Relaxed structures from a DFT study of the reaction SiHCl3(g) + H* → SiHCl2* + HCl(g) (exchange with a surface group; the two bonds swap partners) at a surface Si atom on H-covered Si(111)

They can include metastable forms, forms that only their symmetry keeps from distorting, and reference structures, such as a clean host or a free molecule. Many lattices were held, and may come from another functional. Learned potentials proposed many of the starting structures, and made any amorphous part.

A slab (3 Cl, 19 H and 73 Si atoms), relaxed in r2SCAN+rVV10 with the first 27 atoms held:
95
Lattice="11.5311 0 0 -5.7655 9.9862 0 0 0 30" pbc="T T F"
H 0 0 6
H 3.844 0 6
H 7.687 0 6
H -1.922 3.329 6
H 1.922 3.329 6
H 5.765 3.329 6
H -3.844 6.657 6
H 0 6.657 6
H 3.844 6.657 6
Si 0 0 7.49
Si 3.844 0 7.49
Si 7.687 0 7.49
Si -1.922 3.329 7.49
Si 1.922 3.329 7.49
Si 5.765 3.329 7.49
Si -3.844 6.657 7.49
Si 0 6.657 7.49
Si 3.844 6.657 7.49
Si 0 2.219 8.275
Si 3.844 2.219 8.275
Si 7.687 2.219 8.275
Si -1.922 5.548 8.275
Si 1.922 5.548 8.275
Si 5.766 5.548 8.275
Si -3.844 8.877 8.275
Si 0 8.877 8.275
Si 3.844 8.877 8.275
Si 0 2.218 10.622
Si 3.844 2.219 10.623
Si 7.687 2.218 10.622
Si -1.921 5.547 10.623
Si 1.923 5.546 10.623
Si 5.766 5.547 10.623
Si -3.844 8.875 10.623
Si 0.002 8.874 10.623
Si 3.844 8.876 10.623
Si 1.922 1.108 11.405
Si 5.766 1.107 11.405
Si 9.61 1.109 11.407
Si 0.001 4.437 11.407
Si 3.846 4.438 11.409
Si 7.688 4.437 11.407
Si -1.921 7.766 11.406
Si 1.925 7.764 11.409
Si 5.765 7.766 11.41
Si 1.923 1.107 13.755
Si 5.766 1.105 13.755
Si 9.611 1.108 13.759
Si 0.001 4.436 13.758
Si 3.846 4.438 13.762
Si 7.689 4.436 13.759
Si -1.921 7.766 13.756
Si 1.926 7.763 13.762
Si 5.765 7.765 13.763
Si -1.92 3.327 14.545
Si 1.924 3.325 14.54
Si 5.768 3.324 14.54
Si -3.841 6.655 14.542
Si 0.001 6.656 14.542
Si -5.763 9.985 14.542
Si -1.921 9.984 14.543
Si 1.923 9.984 14.541
Si 3.846 6.655 14.559
Si 0.004 0 16.891
Si 7.685 0 16.89
Si -1.92 3.327 16.896
Si 1.924 3.323 16.888
Si 5.767 3.322 16.889
Si -3.838 6.655 16.891
Si -0.002 6.658 16.891
Si 3.847 6.656 16.917
Si -1.921 9.984 16.893
Si 1.915 5.54 17.647
Si 0.004 2.218 17.656
Si 3.845 2.217 17.656
Si 7.689 2.216 17.655
Si -1.919 5.545 17.658
Si 5.778 5.538 17.653
Si -3.842 8.873 17.656
Si 0.001 8.876 17.656
Si 3.844 8.886 17.654
H 1.879 5.515 19.14
H 5.812 5.515 19.147
H -0.001 8.88 19.15
H 3.844 8.926 19.149
H 0.009 2.217 19.151
H 3.846 2.22 19.151
H 7.685 2.214 19.151
H -1.918 5.549 19.153
H -3.843 8.872 19.151
H 3.979 6.693 20.239
Si 3.386 6.481 21.561
Cl 1.608 7.455 21.669
Cl 3.101 4.493 21.861
Cl 4.641 7.209 22.978

A slab (3 Cl, 19 H and 73 Si atoms), relaxed in r2SCAN+rVV10 with the first 27 atoms held:
95
Lattice="11.5311 0 0 -5.7655 9.9862 0 0 0 30" pbc="T T F"
H 0 0 6
H 3.844 0 6
H 7.687 0 6
H -1.922 3.329 6
H 1.922 3.329 6
H 5.765 3.329 6
H -3.844 6.657 6
H 0 6.657 6
H 3.844 6.657 6
Si 0 0 7.49
Si 3.844 0 7.49
Si 7.687 0 7.49
Si -1.922 3.329 7.49
Si 1.922 3.329 7.49
Si 5.765 3.329 7.49
Si -3.844 6.657 7.49
Si 0 6.657 7.49
Si 3.844 6.657 7.49
Si 0 2.219 8.275
Si 3.844 2.219 8.275
Si 7.687 2.219 8.275
Si -1.922 5.548 8.275
Si 1.922 5.548 8.275
Si 5.766 5.548 8.275
Si -3.844 8.877 8.275
Si 0 8.877 8.275
Si 3.844 8.877 8.275
Si 0.001 2.221 10.623
Si 3.847 2.221 10.621
Si 7.688 2.219 10.62
Si -1.921 5.547 10.624
Si 1.922 5.548 10.624
Si 5.766 5.545 10.621
Si -3.842 8.875 10.623
Si 0.001 8.877 10.624
Si 3.842 8.875 10.622
Si 1.926 1.112 11.4
Si 5.768 1.11 11.408
Si 9.609 1.11 11.402
Si 0.002 4.44 11.412
Si 3.844 4.439 11.411
Si 7.688 4.437 11.407
Si -1.918 7.765 11.41
Si 1.921 7.766 11.413
Si 5.765 7.763 11.399
Si 1.929 1.112 13.747
Si 5.766 7.762 13.747
Si 5.769 1.111 13.759
Si 9.609 1.109 13.75
Si 0 4.441 13.767
Si 3.845 4.439 13.764
Si 7.689 4.436 13.759
Si -1.918 7.765 13.763
Si 1.919 7.766 13.768
Si 3.846 0.001 14.541
Si 7.69 0.001 14.546
Si -1.921 3.326 14.543
Si 1.923 3.328 14.547
Si 5.768 3.329 14.549
Si -3.844 6.657 14.537
Si 3.845 6.659 14.548
Si -5.758 9.984 14.508
Si 0.001 6.657 14.568
Si -5.752 9.983 16.843
Si 7.692 0.001 16.896
Si -1.92 3.325 16.893
Si 1.922 3.319 16.902
Si 5.769 3.328 16.902
Si -3.845 6.661 16.884
Si -0.013 6.667 16.93
Si 3.854 6.667 16.904
Si -1.92 9.984 16.889
Si -0.003 2.197 17.64
Si -3.846 8.88 17.644
Si 3.866 8.897 17.64
Si 3.85 2.213 17.66
Si 7.692 2.217 17.66
Si -1.939 5.54 17.661
Si 1.924 5.549 17.651
Si 5.774 5.548 17.661
Si 0.003 8.894 17.673
H -0.011 2.123 19.129
H -1.996 5.528 19.15
H -3.876 8.894 19.137
H 3.93 8.947 19.128
H 3.849 2.204 19.155
H 7.698 2.216 19.155
H 5.785 5.556 19.156
H -0.011 8.93 19.163
Si 2.055 5.466 19.982
H 3.215 4.697 20.482
Cl 0.379 4.562 20.795
Cl 2.159 7.338 20.817
H -0.956 6.644 21.275
Cl -1.809 7.598 21.402

A slab (3 Cl, 19 H and 73 Si atoms), relaxed in r2SCAN+rVV10 with the first 27 atoms held:
95
Lattice="11.5311 0 0 -5.7655 9.9862 0 0 0 30" pbc="T T F"
H 0 0 6
H 3.844 0 6
H 7.687 0 6
H -1.922 3.329 6
H 1.922 3.329 6
H 5.765 3.329 6
H -3.844 6.657 6
H 0 6.657 6
H 3.844 6.657 6
Si 0 0 7.49
Si 3.844 0 7.49
Si 7.687 0 7.49
Si -1.922 3.329 7.49
Si 1.922 3.329 7.49
Si 5.765 3.329 7.49
Si -3.844 6.657 7.49
Si 0 6.657 7.49
Si 3.844 6.657 7.49
Si 0 2.219 8.275
Si 3.844 2.219 8.275
Si 7.687 2.219 8.275
Si -1.922 5.548 8.275
Si 1.922 5.548 8.275
Si 5.766 5.548 8.275
Si -3.844 8.877 8.275
Si 0 8.877 8.275
Si 3.844 8.877 8.275
Si 0 2.219 10.624
Si 3.845 2.216 10.621
Si 7.686 2.218 10.621
Si -1.921 5.546 10.624
Si 1.923 5.547 10.623
Si 5.766 5.544 10.621
Si -3.84 8.879 10.621
Si -0.001 8.876 10.621
Si 3.843 8.878 10.621
Si 1.924 1.111 11.408
Si 5.767 1.107 11.406
Si 9.608 1.112 11.408
Si 0.002 4.438 11.414
Si 3.844 4.434 11.407
Si 7.69 4.434 11.406
Si -1.918 7.766 11.407
Si 1.921 7.767 11.406
Si 5.766 7.766 11.389
Si 5.768 7.768 13.732
Si 1.926 1.112 13.76
Si 5.766 1.106 13.758
Si 9.607 1.111 13.759
Si 0.002 4.437 13.77
Si 3.844 4.433 13.758
Si 7.69 4.433 13.759
Si -1.916 7.767 13.758
Si 1.919 7.767 13.758
Si 3.846 -0.001 14.546
Si 5.768 3.325 14.544
Si 3.851 6.657 14.519
Si 7.685 6.658 14.521
Si 1.923 9.985 14.545
Si 5.767 9.98 14.521
Si -1.919 3.327 14.558
Si 1.923 3.328 14.559
Si 0.002 6.656 14.558
Si -1.921 3.329 16.916
Si 1.927 3.328 16.916
Si 5.768 3.326 16.894
Si 0.004 6.656 16.916
Si 3.859 6.664 16.861
Si 7.68 6.662 16.863
Si -1.918 9.985 16.897
Si 1.924 9.984 16.897
Si 5.769 9.974 16.863
Si 0.003 2.192 17.646
Si 5.77 5.55 17.641
Si -1.942 5.561 17.648
Si 1.952 5.562 17.647
Si -3.844 8.874 17.644
Si 3.851 8.874 17.643
Si 3.852 2.215 17.668
Si 7.686 2.215 17.665
Si 0.004 8.878 17.667
H 0.004 2.091 19.137
H -2.029 5.611 19.139
H 2.042 5.619 19.137
H 5.768 5.564 19.136
H -3.859 8.866 19.139
H 3.867 8.865 19.138
H 3.857 2.213 19.163
H 7.677 2.215 19.16
H 0.003 8.887 19.162
H 0.034 4.444 19.611
Si -0.023 4.441 21.07
Cl -1.726 3.507 21.658
Cl -0.022 6.357 21.736
Cl 1.593 3.454 21.796

A slab (3 Cl, 19 H and 73 Si atoms), relaxed in r2SCAN+rVV10 with the first 27 atoms held:
95
Lattice="11.5311 0 0 -5.7655 9.9862 0 0 0 30" pbc="T T F"
H 0 0 6
H 3.844 0 6
H 7.687 0 6
H -1.922 3.329 6
H 1.922 3.329 6
H 5.765 3.329 6
H -3.844 6.657 6
H 0 6.657 6
H 3.844 6.657 6
Si 0 0 7.49
Si 3.844 0 7.49
Si 7.687 0 7.49
Si -1.922 3.329 7.49
Si 1.922 3.329 7.49
Si 5.765 3.329 7.49
Si -3.844 6.657 7.49
Si 0 6.657 7.49
Si 3.844 6.657 7.49
Si 0 2.219 8.275
Si 3.844 2.219 8.275
Si 7.687 2.219 8.275
Si -1.922 5.548 8.275
Si 1.922 5.548 8.275
Si 5.766 5.548 8.275
Si -3.844 8.877 8.275
Si 0 8.877 8.275
Si 3.844 8.877 8.275
Si 0 2.219 10.623
Si 3.844 2.219 10.623
Si 7.688 2.22 10.623
Si -1.922 5.549 10.623
Si 1.922 5.548 10.623
Si 5.766 5.549 10.622
Si -3.844 8.878 10.621
Si 0.001 8.878 10.623
Si 3.844 8.878 10.622
Si 1.922 1.109 11.406
Si 5.766 1.11 11.408
Si 9.61 1.11 11.408
Si 0 4.438 11.407
Si 3.845 4.438 11.407
Si 7.688 4.438 11.408
Si -1.922 7.769 11.405
Si 1.923 7.768 11.407
Si 5.767 7.768 11.406
Si 1.923 1.108 13.757
Si 5.767 1.11 13.76
Si 9.609 1.11 13.76
Si 0 4.439 13.758
Si 3.845 4.438 13.759
Si 7.689 4.439 13.76
Si -1.923 7.77 13.756
Si 1.923 7.768 13.758
Si 5.768 7.768 13.757
Si 0.001 0 14.544
Si 3.845 0.001 14.546
Si 7.688 0 14.547
Si -1.921 3.329 14.546
Si 1.923 3.327 14.54
Si 5.767 3.329 14.546
Si -3.841 6.658 14.543
Si -0.002 6.66 14.538
Si 3.847 6.658 14.541
Si 3.846 0 16.898
Si 7.689 -0.001 16.899
Si -1.921 3.329 16.896
Si 1.921 3.324 16.889
Si 5.767 3.328 16.897
Si -3.839 6.658 16.893
Si -0.005 6.661 16.886
Si 3.849 6.659 16.891
Si -5.764 9.985 16.894
Si 1.92 5.548 17.624
Si 0 2.217 17.656
Si 3.844 2.221 17.658
Si 7.689 2.219 17.658
Si -1.919 5.547 17.658
Si 5.771 5.548 17.653
Si -3.842 8.876 17.657
Si 0.002 8.876 17.66
Si 3.847 8.875 17.659
H 1.902 5.55 19.114
H 5.778 5.551 19.149
H 0.001 2.213 19.151
H 3.84 2.225 19.154
H 7.689 2.22 19.154
H -1.913 5.551 19.154
H -3.844 8.875 19.152
H 0 8.87 19.155
H 3.851 8.871 19.155
H 3.791 5.218 20.839
Cl 1.315 3.977 21.623
Cl 1.901 7.246 21.611
Si 2.738 5.409 21.842
Cl 3.547 5.271 23.696

A slab (2 Cl, 18 H and 73 Si atoms), relaxed in r2SCAN+rVV10 with the first 27 atoms held:
93
Lattice="11.5311 0 0 -5.7655 9.9862 0 0 0 30" pbc="T T F"
H 0 0 6
H 3.844 0 6
H 7.687 0 6
H -1.922 3.329 6
H 1.922 3.329 6
H 5.765 3.329 6
H -3.844 6.657 6
H 0 6.657 6
H 3.844 6.657 6
Si 0 0 7.49
Si 3.844 0 7.49
Si 7.687 0 7.49
Si -1.922 3.329 7.49
Si 1.922 3.329 7.49
Si 5.765 3.329 7.49
Si -3.844 6.657 7.49
Si 0 6.657 7.49
Si 3.844 6.657 7.49
Si 0 2.219 8.275
Si 3.844 2.219 8.275
Si 7.687 2.219 8.275
Si -1.922 5.548 8.275
Si 1.922 5.548 8.275
Si 5.766 5.548 8.275
Si -3.844 8.877 8.275
Si 0 8.877 8.275
Si 3.844 8.877 8.275
Si -0.001 2.217 10.622
Si 3.848 2.217 10.621
Si 7.688 2.217 10.62
Si -1.92 5.544 10.624
Si 1.924 5.545 10.623
Si 5.767 5.544 10.62
Si -3.84 8.873 10.623
Si 0.002 8.874 10.624
Si 3.844 8.874 10.623
Si 1.927 1.108 11.397
Si 5.768 1.107 11.405
Si 9.608 1.109 11.404
Si 0.002 4.436 11.412
Si 3.846 4.436 11.409
Si 7.689 4.435 11.406
Si -1.916 7.762 11.408
Si 1.923 7.764 11.411
Si 5.766 7.762 11.398
Si 1.93 1.108 13.744
Si 5.767 7.76 13.745
Si 5.77 1.107 13.756
Si 9.607 1.107 13.754
Si 0.001 4.434 13.766
Si 3.844 4.436 13.76
Si 7.689 4.432 13.757
Si -1.916 7.761 13.758
Si 1.92 7.763 13.764
Si 1.923 3.321 14.543
Si 5.768 3.326 14.544
Si 9.611 3.323 14.549
Si 3.846 6.655 14.545
Si 7.688 6.653 14.532
Si -5.758 9.981 14.505
Si -1.918 9.983 14.533
Si 1.923 9.983 14.546
Si 0.002 6.651 14.562
Si -5.753 9.978 16.84
Si -1.92 3.324 16.9
Si 1.922 3.314 16.896
Si 5.768 3.324 16.896
Si -3.842 6.655 16.878
Si -0.008 6.657 16.923
Si 3.853 6.66 16.9
Si -1.918 9.98 16.88
Si 1.926 9.983 16.899
Si -0.002 2.191 17.639
Si -3.843 8.874 17.636
Si 3.867 8.89 17.638
Si 3.85 2.208 17.653
Si 7.69 2.214 17.66
Si -1.934 5.542 17.664
Si 1.928 5.539 17.654
Si 5.774 5.545 17.653
Si 0 8.883 17.666
H -0.005 2.114 19.128
H 3.849 2.196 19.149
H 5.787 5.552 19.149
H -3.862 8.882 19.13
H 3.933 8.938 19.126
H 7.687 2.217 19.155
H -1.98 5.557 19.155
H -0.029 8.913 19.159
Si 2.077 5.438 19.984
H 3.264 4.687 20.449
Cl 0.433 4.507 20.791
Cl 2.202 7.314 20.809
